Relaxed crystal structures

Ca4Ni2RuC5 (C2/m), relaxed in r2SCAN:
{"group": "C2/m", "cell": {"a": 11.038, "b": 3.902, "c": 9.69, "beta": 112.59}, "sites": [["Ca", "4i", 0.1, 0, 0.3946], ["Ca", "4i", 0.253, 0, 0.8374], ["Ni", "4i", 0.4593, 0, 0.1659], ["Ru", "2a", 0, 0, 0], ["C", "2b", 0, 0.5, 0], ["C", "4i", 0.3276, 0, 0.3919], ["C", "4i", 0.3978, 0, 0.312]]}

Ca2CoNi3 (R-3m), relaxed in r2SCAN:
{"group": "R-3m", "cell": {"a": 5.148, "c": 12.03}, "sites": [["Ca", "6c", 0, 0, 0.3732], ["Co", "3a", 0, 0, 0], ["Ni", "9d", 0.5, 0, 0.5]]}

Ca2CoNi3 (R-3m), relaxed in PBE:
{"group": "R-3m", "cell": {"a": 5.15, "c": 12.254}, "sites": [["Ca", "6c", 0, 0, 0.3738], ["Co", "3a", 0, 0, 0], ["Ni", "9d", 0.5, 0, 0.5]]}

Ca3CoNi8 (R-3m), relaxed in r2SCAN:
{"group": "R-3m", "cell": {"a": 4.962, "c": 24.135}, "sites": [["Ca", "3a", 0, 0, 0], ["Ca", "6c", 0, 0, 0.1395], ["Co", "3b", 0, 0, 0.5], ["Ni", "6c", 0, 0, 0.3325], ["Ni", "18h", 0.498, 0.502, 0.0799]]}

Ca3MnNi8 (R3m), relaxed in r2SCAN:
{"group": "R3m", "cell": {"a": 5.012, "c": 24.1}, "sites": [["Ca", "3a", 0, 0, 0], ["Ca", "3a", 0, 0, 0.1399], ["Ca", "3a", 0, 0, 0.86], ["Ni", "3a", 0, 0, 0.499], ["Mn", "3a", 0, 0, 0.3327], ["Ni", "3a", 0, 0, 0.6673], ["Ni", "9b", 0.5009, 0.4991, 0.0816], ["Ni", "9b", 0.5037, 0.4963, 0.9181]]}

Ca2NiReO6 (P21/c), relaxed in r2SCAN:
{"group": "P2_1/n", "cell": {"a": 5.34, "b": 5.544, "c": 7.66, "beta": 90.25}, "sites": [["Ca", "4e", 0.988, 0.0542, 0.2518], ["Ni", "2b", 0.5, 0, 0], ["Re", "2c", 0, 0.5, 0], ["O", "4e", 0.0913, 0.4658, 0.2423], ["O", "4e", 0.7157, 0.3066, 0.0424], ["O", "4e", 0.1918, 0.2133, 0.9467]]}

Ca2CoNi3 (P63/mmc), relaxed in r2SCAN:
{"group": "P6_3/mmc", "cell": {"a": 5.144, "c": 8.123}, "sites": [["Ca", "4f", "1/3", "2/3", 0.0615], ["Co", "2a", 0, 0, 0], ["Ni", "6h", 0.8388, 0.6776, 0.25]]}

Ca3CoNi7Cu (R3m), relaxed in r2SCAN:
{"group": "R3m", "cell": {"a": 5.011, "c": 23.888}, "sites": [["Ca", "3a", 0, 0, 0], ["Ca", "3a", 0, 0, 0.1398], ["Ca", "3a", 0, 0, 0.8598], ["Co", "3a", 0, 0, 0.4999], ["Cu", "3a", 0, 0, 0.3329], ["Ni", "3a", 0, 0, 0.6675], ["Ni", "9b", 0.4999, 0.5001, 0.0818], ["Ni", "9b", 0.5018, 0.4982, 0.9185]]}

Ca3CoNi7Cu (Cm), relaxed in r2SCAN:
{"group": "Cm", "cell": {"a": 8.783, "b": 4.966, "c": 8.542, "beta": 110.85}, "sites": [["Ca", "2a", 0, 0, 0], ["Ca", "2a", 0.1413, 0, 0.4231], ["Ca", "2a", 0.8588, 0, 0.5862], ["Co", "2a", 0.4976, 0, 0.5032], ["Ni", "2a", 0.3187, 0, 0.9985], ["Ni", "2a", 0.6814, 0, 0.0028], ["Cu", "2a", 0.5819, 0, 0.235], ["Ni", "4b", 0.8371, 0.2509, 0.248], ["Ni", "2a", 0.4206, 0, 0.7712], ["Ni", "4b", 0.1634, 0.2501, 0.7558]]}

Ca2CoNi2Rh (C2/m), relaxed in r2SCAN:
{"group": "C2/m", "cell": {"a": 9.228, "b": 5.118, "c": 5.094, "beta": 127.32}, "sites": [["Ca", "4i", 0.3748, 0, 0.1215], ["Co", "2a", 0, 0, 0], ["Rh", "2c", 0, 0, 0.5], ["Ni", "4f", 0.25, 0.25, 0.5]]}

Ca3MgCo2Ni6 (R3m), relaxed in r2SCAN:
{"group": "R3m", "cell": {"a": 5.075, "c": 23.824}, "sites": [["Mg", "3a", 0, 0, 0.1866], ["Ca", "3a", 0, 0, 0.3115], ["Ca", "3a", 0, 0, 0.6871], ["Ca", "3a", 0, 0, 0.8148], ["Co", "3a", 0, 0, 0.0002], ["Co", "3a", 0, 0, 0.5002], ["Ni", "9b", 0.5012, 0.4988, 0.2483], ["Ni", "9b", 0.4972, 0.5028, 0.7527]]}

Ca3MgCo2Ni6 (Pm), relaxed in r2SCAN:
{"group": "Pm", "cell": {"a": 4.917, "b": 5.068, "c": 7.112, "beta": 92.2}, "sites": [["Mg", "1a", 0.748, 0, 0.374], ["Ca", "1b", 0.2497, 0.5, 0.8745], ["Ca", "1a", 0.2535, 0, 0.6208], ["Ca", "1b", 0.7543, 0.5, 0.1321], ["Co", "1a", -0.0052, 0, 0.0053], ["Co", "1b", 0.5066, 0.5, 0.4954], ["Ni", "1a", 0.5042, 0, 0.0078], ["Ni", "1b", -0.0014, 0.5, 0.4957], ["Ni", "2c", 0.253, 0.241, 0.2574], ["Ni", "2c", 0.7521, 0.2428, 0.7419]]}

Ca3MgCo2Ni6 (Pm), relaxed in PBE:
{"group": "Pm", "cell": {"a": 4.987, "b": 5.084, "c": 7.127, "beta": 91.55}, "sites": [["Mg", "1a", 0.748, 0, 0.374], ["Ca", "1b", 0.2511, 0.5, 0.8754], ["Ca", "1a", 0.2525, 0, 0.6218], ["Ca", "1b", 0.7557, 0.5, 0.1318], ["Co", "1a", -0.0049, 0, 0.0067], ["Co", "1b", 0.5085, 0.5, 0.4956], ["Ni", "1a", 0.5067, 0, 0.008], ["Ni", "1b", -0.0016, 0.5, 0.4966], ["Ni", "2c", 0.2546, 0.2419, 0.2568], ["Ni", "2c", 0.7522, 0.2437, 0.7436]]}
